Relaxed surfaces of In5SnSb3Te (P1)

Miller indices refer to the conventional cell with roughly a = 6.7 Å, b = 8.2 Å, c = 8.2 Å, alpha = 80.2°, beta = 65.9°, gamma = 65.8°. A slab's termination, or an adsorbate's site, needn't be the most stable one. Unless it was free, the lattice is the bulk crystal's, which may come from another functional.

A (203) slab (25 In, 15 Sb, 5 Sn and 5 Te atoms), relaxed in r2SCAN+rVV10 with the first 10 atoms held:
50
Lattice="8.0335 0 0 2.7327 18.9067 0 0 0 23.7582" pbc="T T F"
In 1.395 3.768 11.822
In 6.837 7.521 11.839
Te 4.086 8.506 11.837
In 9.374 15.039 11.798
Sb 6.747 16.096 11.827
Sb 1.37 0.932 11.853
Sb 6.755 4.705 11.89
In 4.061 11.441 11.871
Sn 9.45 12.265 11.889
In 4.042 0.015 11.96
Sn 6.509 15.809 6.655
Sb 6.539 4.536 6.942
Sb 1.103 0.869 6.973
Sb 3.858 8.397 6.956
Te 9.406 12.268 7.184
In 6.271 18.473 7.628
In 1.01 3.571 7.781
In 6.303 7.216 7.758
In 8.989 15.12 7.802
In 3.816 11.003 7.882
In 5.576 15.254 9.333
In 2.688 7.463 9.396
In 0.11 0.025 9.465
Te 5.363 0.935 9.51
In 5.438 3.886 9.481
Sb 8.082 8.542 9.492
Sn 2.776 4.692 9.584
In 8.115 11.372 9.621
Sb 5.481 12.387 9.594
Sb 2.842 16.102 9.644
Sb 2.769 4.83 14.107
Sb 8.142 8.557 14.122
In 0.066 0.099 14.241
Sn 5.451 0.947 14.177
In 5.367 3.72 14.158
In 8.187 11.414 14.233
Sb 5.457 12.236 14.198
In 5.524 15.066 14.193
Te 2.754 16.063 14.169
In 2.807 7.671 14.462
In 1.162 3.405 15.851
In 6.252 7.519 15.92
In 6.404 18.666 15.926
In 3.733 10.966 16.043
In 8.919 14.752 15.966
Te 6.745 4.708 16.503
Sb 6.49 15.95 16.709
Sb 1.18 0.771 16.783
Sb 9.285 12.125 16.782
Sn 3.802 8.307 17.071

A (232) slab (25 In, 15 Sb, 5 Sn and 5 Te atoms), relaxed in r2SCAN+rVV10 with the first 10 atoms held:
50
Lattice="8.0151 0 0 2.6303 18.9097 0 0 0 23.7775" pbc="T T F"
In 6.572 7.462 11.808
Sb 1.349 0.808 11.863
Sb 6.651 4.637 11.931
Sn 3.969 8.421 11.925
In 3.953 11.199 11.895
Sb 9.306 12.177 11.896
In 9.412 15 11.89
Te 6.63 15.935 11.903
In 6.678 18.875 11.947
In 1.264 3.622 11.97
Sn 6.289 4.407 6.745
Sb 6.512 15.843 6.948
Sb 1.238 0.705 6.97
Sb 3.705 8.237 6.991
Te 9.223 12.129 7.27
In 0.753 3.38 7.696
In 6.209 7.07 7.702
In 6.304 18.53 7.815
In 3.691 10.846 7.929
In 8.97 14.951 7.92
In 5.506 3.76 9.421
In 5.279 15.094 9.387
In 2.676 18.888 9.448
Sb 7.997 8.322 9.526
Sb 5.378 0.898 9.618
Te 2.642 4.58 9.604
In 2.723 7.531 9.586
Sb 5.351 12.268 9.643
In 7.934 11.131 9.658
Sn 2.711 16.111 9.69
Sb 2.729 4.712 14.15
In 10.584 18.748 14.132
Sn 5.395 0.902 14.215
Te 8.025 8.431 14.163
Sb 5.379 12.129 14.154
In 5.38 3.679 14.304
In 2.808 7.565 14.308
Sb 2.583 15.928 14.306
In 8.155 11.433 14.424
In 5.238 14.938 14.373
In 0.935 3.505 15.887
In 6.419 18.415 15.937
In 6.221 7.166 15.984
In 3.529 11.082 16.034
In 8.856 14.584 16.125
Te 1.251 0.758 16.565
Sb 6.519 4.502 16.817
Sb 3.836 8.34 16.829
Sb 6.362 15.792 16.827
Sn 9.045 11.912 17.095
